Relaxed point defects in CuAlSe2 (I-42d)

Each is one defect in a periodic cell, named by the atoms that it adds and removes. Nearby atoms may have rearranged, and its site needn't be the most stable one. Unless it was free, the lattice is the bulk crystal's, which may come from another functional.

Cu in place of one Se atom (Al12Cu13Se23, charge -4, atomic moments summing to 0.5 μB), loosely relaxed in r2SCAN+rVV10:
48
Lattice="2.7857 -8.3571 -5.5045 2.7857 8.3571 -5.5045 8.3571 -2.7857 5.5045" pbc="T T T"
Cu 5.762 1.389 -8.732
Cu 5.667 -2.691 -8.289
Al 7.743 0.804 -7.368
Se 4.173 -4.101 -7.012
Se 4.094 1.291 -6.812
Se 7.054 -1.559 -6.709
Cu 3.203 -7.406 -5.668
Al 5.182 -5.923 -5.663
Al 5.716 0.023 -5.564
Cu 2.806 -2.754 -5.527
Cu 8.342 -2.971 -5.276
Al 12.288 -0.721 -4.69
Cu 5.014 -7.83 -4.195
Se 6.734 -4.408 -4.206
Se 12.49 -4.213 -4.156
Se 4.228 -1.332 -4.165
Se 4.269 4.259 -4.222
Se 9.915 -1.459 -4.134
Se 7.021 1.438 -4.071
Al 5.532 -2.868 -2.848
Cu 2.733 0.024 -2.793
Cu 8.481 -0.04 -2.816
Al 5.627 2.861 -2.808
Cu 8.058 -5.724 -2.701
Al 11.099 -2.91 -2.691
Se 9.684 -9.613 -1.612
Se 4.213 1.49 -1.556
Se 6.977 -1.437 -1.513
Se 9.625 -4.27 -1.394
Se 4.134 -4.164 -1.443
Se 9.755 1.473 -1.424
Se 6.985 4.257 -1.405
Se 1.268 -1.247 -1.338
Se 7.15 -7.166 -1.084
Cu 5.63 -5.593 -0.169
Cu 5.545 -0.021 -0.18
Al 8.313 -2.779 -0.059
Al 2.837 -2.66 -0.141
Cu 11.154 0.088 -0.025
Al 8.321 2.811 -0.03
Se 3.977 -1.148 1.236
Se 6.876 -4.074 1.345
Se 9.702 -1.335 1.276
Se 6.872 1.434 1.258
Se 9.845 -6.786 1.542
Cu 5.367 -2.595 2.587
Al 8.334 -5.442 2.702
Al 8.321 0.108 2.65

Cu in place of one Al atom (Al11Cu13Se24, charge -2), relaxed in r2SCAN+rVV10:
48
Lattice="2.7857 -8.3571 -5.5045 2.7857 8.3571 -5.5045 8.3571 -2.7857 5.5045" pbc="T T T"
Cu 5.549 0.004 -10.966
Cu 5.626 -2.798 -8.261
Cu 5.522 2.776 -8.257
Al 8.316 -0.072 -8.236
Se 4.176 -4.189 -6.882
Se 6.945 -1.379 -6.895
Se 4.19 1.376 -6.883
Cu 8.318 -2.765 -5.552
Al 5.584 -5.573 -5.512
Cu 2.806 -2.765 -5.465
Cu 5.569 -0.003 -5.495
Al 11.096 0.005 -5.506
Cu 2.807 2.746 -5.541
Al 5.58 5.53 -5.507
Cu 8.341 2.765 -5.446
Se 4.205 -6.956 -4.128
Se 6.941 -4.17 -4.128
Se 12.508 -4.184 -4.096
Se 4.18 -1.381 -4.122
Se 9.732 -1.401 -4.146
Se 6.969 1.36 -4.122
Se 4.21 4.14 -4.136
Al 5.498 -2.758 -2.791
Al 5.656 2.742 -2.8
Cu 8.353 -5.557 -2.746
Al 11.172 -2.705 -2.725
Cu 2.789 -0.053 -2.733
Cu 8.367 0.028 -2.743
Al 11.145 2.781 -2.745
Se 9.744 -9.727 -1.368
Se 6.944 -6.98 -1.397
Se 4.187 -4.197 -1.379
Se 9.767 -4.154 -1.387
Se 6.967 -1.427 -1.389
Se 4.188 1.42 -1.396
Se 6.965 4.173 -1.365
Se 1.372 -1.419 -1.337
Se 9.762 1.418 -1.35
Al 8.372 -2.784 -0.014
Cu 5.582 0.003 -0.024
Al 8.364 2.81 -0.001
Se 4.177 -1.399 1.348
Se 9.71 -6.959 1.353
Se 6.997 -4.171 1.375
Se 9.742 -1.399 1.389
Se 6.98 1.398 1.371
Cu 5.573 -2.787 2.749
Al 8.362 0 2.753

Cu in place of one Al atom (Al11Cu13Se24, charge -1, atomic moments summing to 0.9 μB), relaxed in r2SCAN+rVV10:
48
Lattice="2.7857 -8.3571 -5.5045 2.7857 8.3571 -5.5045 8.3571 -2.7857 5.5045" pbc="T T T"
Cu 5.554 0.007 -10.974
Cu 5.617 -2.805 -8.274
Al 8.33 -0.042 -8.25
Cu 5.521 2.777 -8.263
Se 4.176 -4.184 -6.881
Se 6.93 -1.372 -6.919
Se 4.213 1.362 -6.891
Cu 8.305 -2.751 -5.557
Al 5.585 -5.567 -5.513
Cu 2.801 -2.769 -5.468
Cu 5.583 -0.008 -5.484
Al 11.11 0.003 -5.511
Cu 2.819 2.736 -5.548
Cu 8.34 2.767 -5.459
Al 5.583 5.54 -5.505
Se 4.201 -6.95 -4.134
Se 6.939 -4.158 -4.127
Se 12.514 -4.185 -4.11
Se 4.174 -1.382 -4.125
Se 9.736 -1.396 -4.139
Se 6.97 1.38 -4.118
Se 4.21 4.138 -4.136
Cu 8.347 -5.557 -2.756
Al 5.505 -2.752 -2.775
Al 5.637 2.744 -2.77
Al 11.161 -2.74 -2.729
Cu 2.786 -0.054 -2.732
Cu 8.361 0.03 -2.745
Al 11.15 2.784 -2.742
Se 9.747 -9.732 -1.372
Se 6.95 -6.974 -1.392
Se 4.184 -4.196 -1.379
Se 9.758 -4.165 -1.384
Se 6.971 -1.419 -1.382
Se 4.182 1.409 -1.387
Se 9.761 1.406 -1.352
Se 6.964 4.186 -1.362
Se 1.374 -1.416 -1.335
Al 8.369 -2.789 -0.005
Cu 5.579 -0.002 -0.018
Al 8.354 2.801 0.01
Se 9.717 -6.962 1.359
Se 6.992 -4.18 1.377
Se 4.176 -1.399 1.36
Se 9.748 -1.401 1.388
Se 6.975 1.391 1.375
Cu 5.579 -2.791 2.744
Al 8.364 0 2.756

Al in place of one Se atom (Al13Cu12Se23, charge +1), relaxed in r2SCAN+rVV10:
48
Lattice="2.7857 -8.3571 -5.5045 2.7857 8.3571 -5.5045 8.3571 -2.7857 5.5045" pbc="T T T"
Cu 5.751 -2.699 -8.339
Al 8.204 -0.126 -8.145
Cu 5.375 2.91 -8.112
Se 4.2 -4.032 -7.077
Se 4.266 1.262 -6.882
Se 7.031 -1.577 -6.679
Al 5.391 -5.491 -5.628
Cu 2.839 -2.768 -5.569
Cu 2.891 2.748 -5.555
Al 11.125 0.001 -5.514
Cu 8.483 -2.977 -5.368
Al 5.651 -0.097 -5.431
Al 3.947 -7.02 -4.153
Se 12.583 -4.185 -4.152
Se 4.258 4.154 -4.163
Se 6.904 -4.296 -4.128
Se 4.18 -1.418 -4.102
Se 9.806 -1.417 -4.112
Se 6.992 1.376 -4.111
Cu 8.365 -5.638 -2.76
Al 5.612 -2.819 -2.785
Al 11.159 -2.83 -2.768
Cu 2.845 0.06 -2.76
Cu 8.388 -0.025 -2.742
Al 5.603 2.764 -2.738
Se 9.804 -9.627 -1.441
Se 6.954 -7.037 -1.401
Se 4.226 -4.215 -1.386
Se 9.745 -4.19 -1.418
Se 1.478 -1.378 -1.374
Se 6.954 -1.406 -1.384
Se 9.843 1.373 -1.415
Se 4.167 1.454 -1.357
Se 7.048 4.153 -1.404
Cu 10.934 5.448 -0.252
Al 8.42 2.744 -0.059
Cu 5.63 -5.622 0
Al 2.866 -2.793 0.025
Al 8.384 -2.776 -0.044
Cu 5.528 -0.017 -0.024
Se 9.792 -6.95 1.307
Se 9.794 -1.393 1.319
Se 6.984 1.401 1.293
Se 7.025 -4.182 1.352
Se 4.182 -1.381 1.424
Al 8.432 0.076 2.636
Al 8.417 -5.55 2.741
Cu 5.66 -2.769 2.745

Al in place of one Se atom (Al13Cu12Se23, charge +3), relaxed in r2SCAN+rVV10:
48
Lattice="2.7857 -8.3571 -5.5045 2.7857 8.3571 -5.5045 8.3571 -2.7857 5.5045" pbc="T T T"
Cu 5.621 -2.814 -8.248
Al 8.409 -0.106 -8.147
Cu 5.344 2.96 -8.088
Se 4.153 -4.143 -6.908
Se 4.223 1.309 -6.9
Se 6.97 -1.453 -6.826
Al 5.613 -5.489 -5.61
Cu 2.86 2.78 -5.563
Cu 8.389 -2.854 -5.467
Al 11.119 0.026 -5.493
Al 5.592 5.563 -5.46
Al 5.625 -0.022 -5.434
Al 3.661 -6.99 -4.096
Se 6.93 -4.196 -4.109
Se 12.552 -4.222 -4.079
Se 4.174 -1.385 -4.128
Se 9.762 -1.389 -4.14
Se 6.994 1.4 -4.115
Se 4.209 4.155 -4.125
Cu 8.358 -5.583 -2.789
Al 5.565 -2.751 -2.751
Al 11.107 -2.803 -2.77
Cu 2.808 0.034 -2.771
Cu 8.378 0 -2.747
Al 5.603 2.775 -2.743
Se 9.788 -9.657 -1.392
Se 6.965 -6.949 -1.389
Se 4.197 -4.181 -1.371
Se 9.733 -4.174 -1.408
Se 1.451 -1.359 -1.353
Se 6.967 -1.382 -1.388
Se 4.185 1.392 -1.369
Se 9.804 1.392 -1.405
Se 6.999 4.176 -1.376
Cu 10.9 5.403 -0.186
Cu 5.595 -5.574 0.011
Cu 11.152 -5.511 -0.048
Al 8.367 -2.762 -0.032
Cu 5.582 -0.001 -0.009
Al 8.383 2.745 -0.043
Se 9.772 -6.908 1.324
Se 9.801 -1.391 1.317
Se 6.998 -4.16 1.359
Se 4.21 -1.38 1.392
Se 6.984 1.404 1.353
Al 8.427 0.023 2.654
Al 8.372 -5.519 2.771
Cu 5.634 -2.78 2.771

Al in place of one Se atom (Al13Cu12Se23, charge -1), relaxed in r2SCAN+rVV10:
48
Lattice="2.7857 -8.3571 -5.5045 2.7857 8.3571 -5.5045 8.3571 -2.7857 5.5045" pbc="T T T"
Cu 5.684 -2.706 -8.299
Cu 5.256 2.815 -8.127
Se 4.253 -4.117 -6.99
Se 7.065 -1.463 -6.792
Se 4.148 1.266 -6.763
Cu 2.886 -2.789 -5.553
Al 5.511 -5.611 -5.466
Cu 13.684 -2.702 -5.537
Al 5.653 -0.098 -5.472
Cu 2.785 2.794 -5.485
Cu 8.478 -2.819 -5.43
Se 12.496 -4.236 -4.157
Se 4.233 4.183 -4.171
Al 3.893 -6.949 -4.123
Se 7.027 -4.19 -4.139
Se 4.215 -1.418 -4.082
Se 9.856 -1.386 -4.097
Se 6.992 1.377 -4.136
Al 5.627 -2.855 -2.782
Al 11.176 -2.839 -2.751
Cu 8.385 -0.023 -2.754
Al 5.595 2.775 -2.782
Al 5.49 -8.218 -2.707
Cu 8.361 -5.601 -2.727
Cu 2.8 0.002 -2.729
Se 9.677 -9.691 -1.527
Se 4.163 -4.233 -1.438
Se 9.765 -4.187 -1.37
Se 6.97 -1.426 -1.388
Se 4.209 1.439 -1.417
Se 9.779 1.406 -1.396
Se 6.998 4.16 -1.414
Se 7.039 -6.993 -1.298
Se 1.346 -1.317 -1.313
Al 8.448 -8.354 0.026
Cu 5.588 -5.577 -0.027
Al 2.806 -2.763 -0.038
Al 8.381 -2.779 -0.016
Cu 5.543 -0.022 -0.049
Al 8.33 2.747 -0.023
Se 6.971 -4.155 1.347
Se 4.104 -1.343 1.341
Se 6.947 1.367 1.335
Se 9.763 -6.863 1.38
Se 9.743 -1.392 1.38
Cu 5.495 -2.773 2.635
Al 8.389 0.062 2.736
Al 8.355 -5.495 2.768

Al in place of one Se atom (Al13Cu12Se23, charge -3), loosely relaxed in r2SCAN+rVV10:
48
Lattice="2.7857 -8.3571 -5.5045 2.7857 8.3571 -5.5045 8.3571 -2.7857 5.5045" pbc="T T T"
Cu 5.628 -2.755 -8.221
Se 4.255 -4.189 -6.893
Se 7.078 -1.378 -6.889
Se 4.247 1.362 -6.886
Al 5.622 -0.085 -5.564
Cu 2.822 -2.878 -5.489
Cu 8.386 -2.803 -5.507
Cu 2.829 2.734 -5.532
Al 5.351 -5.775 -5.068
Al 3.563 -7.215 -4.363
Se 12.447 -4.315 -4.162
Se 9.848 -1.436 -4.156
Se 6.984 1.357 -4.167
Se 4.206 4.176 -4.157
Se 7.029 -4.178 -4.115
Se 4.229 -1.414 -4.116
Al 5.379 -7.959 -2.955
Cu 8.282 5.507 -2.877
Cu 3.831 -5.594 -2.82
Al 5.66 -2.798 -2.767
Cu 8.433 -0.022 -2.804
Al 5.563 2.721 -2.783
Cu 8.393 -5.565 -2.698
Al 11.226 -2.798 -2.748
Cu 2.878 0.049 -2.729
Se 9.652 -9.724 -1.564
Se 1.393 -1.424 -1.47
Se 7.028 -1.368 -1.384
Se 9.772 1.395 -1.394
Se 4.183 1.485 -1.352
Se 6.973 4.122 -1.424
Se 7.015 -6.986 -1.341
Se 9.82 -4.16 -1.347
Se 4.307 -3.995 -1.21
Cu 10.833 5.322 -0.308
Al 8.429 -8.349 -0.017
Cu 5.641 -5.609 0.017
Al 8.406 -2.763 -0.019
Cu 5.484 -0.049 -0.048
Al 8.279 2.698 -0.025
Al 2.763 -2.68 0.052
Se 9.778 -7.028 1.436
Se 7.031 -4.164 1.35
Se 4.112 -1.354 1.423
Se 9.757 -1.383 1.385
Se 6.926 1.326 1.363
Al 8.384 -5.61 2.683
Al 8.408 0.057 2.78

Al in place of one Se atom (Al13Cu12Se23, charge -2, atomic moments summing to 0.5 μB), loosely relaxed in r2SCAN+rVV10:
48
Lattice="2.7857 -8.3571 -5.5045 2.7857 8.3571 -5.5045 8.3571 -2.7857 5.5045" pbc="T T T"
Al 7.761 0.071 -8.68
Cu 5.539 -2.774 -8.306
Se 4.172 -4.219 -6.965
Se 4.228 1.328 -6.958
Se 6.992 -1.486 -6.877
Al 5.603 -0.091 -5.565
Cu 2.824 2.749 -5.577
Cu 8.469 -2.803 -5.507
Al 5.013 -6.01 -5.403
Cu 3.348 -8.055 -5.253
Se 6.936 -4.15 -4.209
Se 12.507 -4.185 -4.233
Se 4.169 -1.402 -4.167
Se 6.934 1.387 -4.195
Se 4.193 4.172 -4.184
Se 9.826 -1.41 -4.116
Al 3.285 -6.448 -3.516
Cu 5.533 -5.875 -2.969
Al 11.147 -2.882 -2.772
Al 5.614 -2.775 -2.809
Cu 2.796 0.006 -2.778
Cu 8.346 -0.008 -2.812
Al 5.509 2.729 -2.776
Cu 8.11 -5.611 -2.688
Se 9.829 -9.809 -1.385
Se 9.716 -4.229 -1.389
Se 4.186 -4.104 -1.405
Se 1.382 -1.384 -1.37
Se 6.956 -1.382 -1.383
Se 4.102 1.434 -1.372
Se 9.737 1.39 -1.403
Se 6.964 4.113 -1.444
Se 6.966 -7.212 -1.316
Cu 5.632 -5.605 -0.159
Al 8.493 -8.383 0.026
Cu 11.135 -5.667 -0.028
Al 8.35 -2.795 -0.037
Al 2.823 -2.747 0.002
Cu 5.47 -0.026 -0.035
Al 8.305 2.744 -0.004
Se 6.957 -4.18 1.344
Se 9.721 -1.387 1.323
Se 4.062 -1.329 1.421
Se 6.88 1.386 1.358
Se 9.819 -7.019 1.492
Al 8.356 -5.564 2.744
Cu 5.541 -2.729 2.738
Al 8.309 0.021 2.714

Al in place of one Cu atom (Al13Cu11Se24, charge +2), loosely relaxed in r2SCAN+rVV10:
48
Lattice="2.7857 -8.3571 -5.5045 2.7857 8.3571 -5.5045 8.3571 -2.7857 5.5045" pbc="T T T"
Cu 5.603 -2.785 -8.263
Cu 5.529 2.792 -8.27
Al 8.379 -0.071 -8.202
Se 4.172 -4.158 -6.89
Se 6.944 -1.397 -6.858
Se 4.189 1.392 -6.878
Al 5.612 -5.522 -5.572
Cu 2.788 -2.757 -5.504
Cu 8.327 -2.819 -5.487
Al 13.925 -2.786 -5.5
Al 5.559 0.004 -5.481
Al 11.091 0.037 -5.456
Cu 2.793 2.778 -5.503
Al 5.619 5.523 -5.448
Se 4.189 -6.969 -4.137
Se 6.931 -4.196 -4.106
Se 12.518 -4.169 -4.137
Se 4.162 -1.38 -4.114
Se 9.733 -1.403 -4.143
Se 6.96 1.396 -4.136
Se 4.178 4.171 -4.129
Cu 8.366 -5.569 -2.759
Al 5.557 -2.771 -2.755
Cu 8.342 -0.004 -2.761
Al 5.576 2.773 -2.766
Al 11.076 2.762 -2.803
Al 11.103 -2.72 -2.709
Cu 2.788 0.034 -2.733
Cu 8.36 5.531 -2.74
Se 9.768 -9.729 -1.379
Se 6.966 -6.971 -1.395
Se 4.158 -4.174 -1.403
Se 9.755 -4.174 -1.396
Se 1.384 -1.403 -1.367
Se 6.958 -1.4 -1.383
Se 4.195 1.398 -1.367
Se 9.757 1.378 -1.387
Se 6.945 4.171 -1.373
Al 8.322 2.742 -0.073
Cu 5.559 -5.569 -0.012
Al 8.354 -2.786 -0.033
Cu 5.592 -0.001 0.005
Se 9.741 -6.942 1.363
Se 6.961 -4.168 1.35
Se 4.195 -1.394 1.389
Se 9.754 -1.413 1.356
Se 6.982 1.4 1.378
Al 8.433 0.035 2.685

Al in place of one Cu atom (Al13Cu11Se24, charge +1, atomic moments summing to 0.4 μB), loosely relaxed in r2SCAN+rVV10:
48
Lattice="2.7857 -8.3571 -5.5045 2.7857 8.3571 -5.5045 8.3571 -2.7857 5.5045" pbc="T T T"
Al 8.33 -0.041 -8.289
Cu 5.642 -2.794 -8.231
Se 4.175 -4.152 -6.886
Se 6.979 -1.375 -6.856
Se 4.192 1.417 -6.858
Al 5.532 -5.584 -5.551
Cu 8.336 -2.809 -5.47
Al 5.579 0.014 -5.493
Al 11.045 0.114 -5.456
Cu 2.788 2.776 -5.455
Cu 8.364 2.772 -5.469
Al 5.727 5.459 -5.456
Se 4.071 -7.101 -4.281
Se 4.191 -1.394 -4.153
Se 6.904 -4.215 -4.144
Se 9.735 -1.382 -4.123
Se 6.959 1.393 -4.101
Se 4.217 4.177 -4.121
Se 12.49 -4.185 -4.015
Cu 2.77 -5.62 -2.839
Cu 8.348 -5.557 -2.769
Al 5.562 -2.793 -2.764
Cu 2.86 0.068 -2.803
Al 11.097 -2.711 -2.673
Cu 8.361 0.008 -2.718
Al 5.589 2.79 -2.732
Al 11.127 2.846 -2.688
Cu 8.414 5.57 -2.695
Se 9.69 -9.566 -1.383
Se 6.906 -6.948 -1.434
Se 4.211 -4.26 -1.432
Se 9.723 -4.16 -1.374
Se 1.644 -1.488 -1.401
Se 6.944 -1.407 -1.379
Se 4.193 1.414 -1.363
Se 6.965 4.199 -1.363
Se 9.776 1.401 -1.347
Al 10.945 5.31 -0.306
Cu 11.117 -5.561 0.006
Al 8.328 -2.784 -0.003
Cu 5.577 -0.002 0.006
Al 8.369 2.809 -0.039
Se 6.97 1.437 1.342
Se 9.702 -6.919 1.403
Se 6.97 -4.169 1.392
Se 4.217 -1.405 1.402
Se 9.713 -1.395 1.391
Al 8.379 0.089 2.697

One Cu vacancy (Al32Cu31Se64, charge -1), relaxed in r2SCAN+rVV10:
127
Lattice="0 -11.1428 -11.009 -11.1428 0 -11.009 11.1428 0 -11.009" pbc="T T T"
Se -1.396 -9.768 -28.917
Se 1.379 -9.751 -26.154
Se -1.378 -6.97 -26.151
Se -4.196 -9.743 -26.148
Cu -2.785 -11.141 -24.783
Cu 2.792 -11.14 -24.782
Al -5.582 -8.366 -24.758
Al 0.005 -8.358 -24.773
Se -6.981 -9.738 -23.394
Se -1.394 -9.736 -23.394
Se 4.182 -9.737 -23.393
Se -4.175 -6.978 -23.399
Se 1.395 -6.974 -23.394
Se -1.402 -4.161 -23.396
Cu 5.591 -11.14 -22.023
Al -8.386 -8.382 -21.982
Al -2.787 -8.354 -22.014
Al 2.791 -8.354 -22.019
Cu 0.001 -5.557 -22.024
Al -2.754 -2.758 -21.98
Se -9.767 -9.822 -20.72
Se -1.37 -1.32 -20.719
Se -4.165 -9.755 -20.643
Se 1.409 -9.749 -20.64
Se 6.986 -9.741 -20.638
Se -6.975 -6.958 -20.648
Se -1.406 -6.959 -20.641
Se 4.165 -6.96 -20.638
Se -4.166 -4.182 -20.646
Se 1.406 -4.162 -20.644
Al -8.374 -11.104 -19.306
Al -2.783 -11.14 -19.258
Cu -11.096 -8.411 -19.321
Cu -5.571 -8.351 -19.275
Cu 0.002 -8.354 -19.268
Cu 5.575 -8.358 -19.272
Al -8.354 -5.581 -19.264
Al -2.786 -5.56 -19.264
Al 2.778 -5.557 -19.276
Cu -0.038 -2.733 -19.319
Al -2.765 -0.039 -19.305
Se -6.955 -9.764 -17.893
Se -1.385 -9.764 -17.882
Se 4.178 -9.758 -17.884
Se -9.759 -6.963 -17.902
Se -4.176 -6.949 -17.889
Se 1.395 -6.944 -17.889
Se 6.965 -6.949 -17.889
Se -6.964 -4.192 -17.89
Se -1.38 -4.178 -17.903
Se 4.184 -4.191 -17.892
Se -4.183 -1.377 -17.889
Se 1.401 -1.374 -17.907
Al -5.566 -11.135 -16.511
Cu -8.354 -8.359 -16.528
Cu -2.784 -8.358 -16.512
Cu 2.778 -8.357 -16.51
Cu 8.364 -8.367 -16.529
Al -11.133 -5.574 -16.514
Al -5.57 -5.57 -16.513
Al -0.006 -5.567 -16.514
Al 5.574 -5.569 -16.513
Cu -8.354 -2.785 -16.512
Cu -2.781 -2.783 -16.528
Cu 2.787 -2.775 -16.531
Al -5.574 -0.005 -16.51
Al 0.002 0.001 -16.54
Se -4.178 -9.757 -15.125
Se 1.375 -9.737 -15.122
Se -6.946 -6.97 -15.139
Se -1.377 -6.962 -15.135
Se 4.195 -6.963 -15.137
Se -9.764 -4.179 -15.135
Se -4.193 -4.171 -15.14
Se 1.382 -4.17 -15.144
Se 6.951 -4.175 -15.136
Se -6.962 -1.383 -15.124
Se -1.375 -1.389 -15.144
Se 4.199 -1.395 -15.139
Al -5.558 -8.356 -13.76
Cu -8.349 -5.569 -13.769
Cu -2.788 -5.57 -13.77
Cu 2.786 -5.568 -13.771
Cu 8.363 -5.57 -13.77
Al -5.581 -2.786 -13.76
Al 0 -2.784 -13.764
Cu -2.73 -11.101 -13.724
Al -0.038 -8.376 -13.718
Al -11.103 -2.765 -13.718
Al 5.586 -2.774 -13.749
Cu -8.41 -0.039 -13.723
Se -4.175 -6.977 -12.381
Se 1.405 -6.978 -12.39
Se -6.962 -4.165 -12.379
Se -1.39 -4.167 -12.384
Se 4.179 -4.161 -12.388
Se -4.177 -1.404 -12.388
Se 1.398 -1.405 -12.387
Se 6.984 -1.403 -12.385
Se -1.314 -9.781 -12.308
Se -9.827 -1.361 -12.308
Al -2.753 -8.391 -11.048
Cu -5.567 -5.573 -11.012
Cu 0.003 -5.586 -11.014
Cu 5.574 -5.571 -11.018
Al -2.787 -2.787 -11.012
Al 2.789 -2.786 -11.004
Al -8.387 -2.75 -11.049
Cu -5.585 -0.002 -11.016
Cu 0.003 0 -11.014
Se -1.402 -6.98 -9.635
Se -4.16 -4.181 -9.629
Se 1.407 -4.181 -9.631
Se -6.981 -1.4 -9.632
Se -1.407 -1.39 -9.632
Se 4.168 -1.385 -9.633
Al -2.773 -5.585 -8.267
Cu -5.567 -2.781 -8.265
Cu 0.002 -2.786 -8.259
Cu 5.576 -2.786 -8.264
Al 2.786 -0.001 -8.248
Se -1.391 -4.197 -6.881
Se -4.174 -1.383 -6.875
Se 1.389 -1.377 -6.872
Cu -2.772 -2.784 -5.5
Al 0.002 0.001 -5.475
Se -1.372 -1.403 -4.112
